Relaxed point defects in Ti5Al2C3 (R-3m)

Each is one defect in a periodic cell, named by the atoms that it adds and removes. Nearby atoms may have rearranged, and its site needn't be the most stable one. Unless it was free, the lattice is the bulk crystal's, which may come from another functional.

One interstitial As atom (Al18AsC27Ti45), relaxed in r2SCAN with the lattice free:
91
Lattice="-0.0004 7.1038 -16.1306 4.6176 -0.8889 -16.1309 -0.0011 -1.778 -32.2621" pbc="T T T"
Ti 4.607 2.649 -57.66
Ti 4.611 4.44 -55.339
Ti 3.079 1.778 -50.76
Ti 1.535 4.44 -50.765
C 4.616 0.892 -49.695
C 3.079 3.551 -49.695
Ti 3.085 0 -48.387
Ti 3.079 5.319 -48.417
C 3.079 1.777 -47.101
C 1.525 4.428 -47.125
Ti 3.056 3.569 -46.024
Al 3.17 0.163 -43.755
Al 1.638 2.508 -43.755
Al 4.431 2.67 -43.754
Al 3.385 5.354 -43.751
Al 0.804 5.087 -43.75
Ti 3.1 -1.776 -41.529
Ti 1.538 0.856 -41.493
Ti 3.051 3.573 -41.495
C 3.079 1.778 -40.35
C 1.557 -0.892 -40.32
C 1.526 4.43 -40.32
C 4.616 4.445 -40.344
Ti 3.09 0.001 -39.21
Ti 1.535 2.657 -39.21
Ti 4.613 2.676 -39.211
Ti 3.079 5.312 -39.166
Al 3.079 -1.771 -36.925
Al 1.555 0.893 -36.917
Al 4.607 0.894 -36.918
Al 3.074 3.544 -36.916
Al 0.002 3.553 -36.927
Ti -0.001 0 -34.634
Ti 3.08 0.003 -34.639
Ti 1.541 2.671 -34.633
Ti 0.004 5.33 -34.632
Ti 3.079 5.329 -34.63
C 1.537 -0.887 -33.566
C 3.079 1.781 -33.565
C 1.54 4.445 -33.558
Ti 1.53 0.896 -32.286
Ti -0.001 3.561 -32.256
Ti 3.078 3.561 -32.259
C 0.002 0.002 -30.971
C 3.079 0.002 -31.026
C 1.536 2.686 -30.993
C 0 5.331 -30.972
C 3.08 5.33 -30.967
Ti 1.571 -0.891 -29.952
Ti 4.608 -0.856 -29.952
Ti 3.06 1.755 -29.952
Ti 0.025 1.793 -29.893
Ti 4.608 4.431 -29.86
Ti 1.535 4.46 -29.859
Al 1.406 0.61 -27.621
Al 4.446 1.143 -27.62
Al 2.464 2.979 -27.621
As 3.082 5.329 -27.606
Ti 0.031 1.793 -25.364
Ti 1.53 4.462 -25.399
Ti 1.583 -0.885 -25.292
Ti 4.598 -0.849 -25.292
Ti 3.058 1.742 -25.292
C 0.005 0.004 -24.213
C 1.537 2.685 -24.189
C 3.08 5.332 -24.223
C 3.08 0.003 -24.142
Ti 3.082 3.562 -23.079
Ti 1.546 6.213 -23.077
Ti 1.524 0.9 -23.035
Al 1.535 -0.889 -20.786
Al 3.083 1.789 -20.785
Al 1.539 4.441 -20.794
Ti 1.543 0.889 -18.505
Ti 0 3.559 -18.501
C 0.005 0.003 -17.435
C 3.081 0.004 -17.43
C 1.544 2.669 -17.433
C 0 5.332 -17.428
Ti 0.011 1.785 -16.155
Ti 1.546 -0.886 -16.13
Ti 4.615 -0.889 -16.129
Ti 1.538 4.439 -16.125
C 1.56 0.884 -14.862
C 0.001 3.554 -14.839
Ti 1.541 2.641 -13.762
Ti 3.096 -0.002 -13.728
Al 1.348 -0.076 -11.489
C 0 3.552 -8.082
Ti 0.018 1.789 -6.904
Al 0.008 -0.008 -4.656
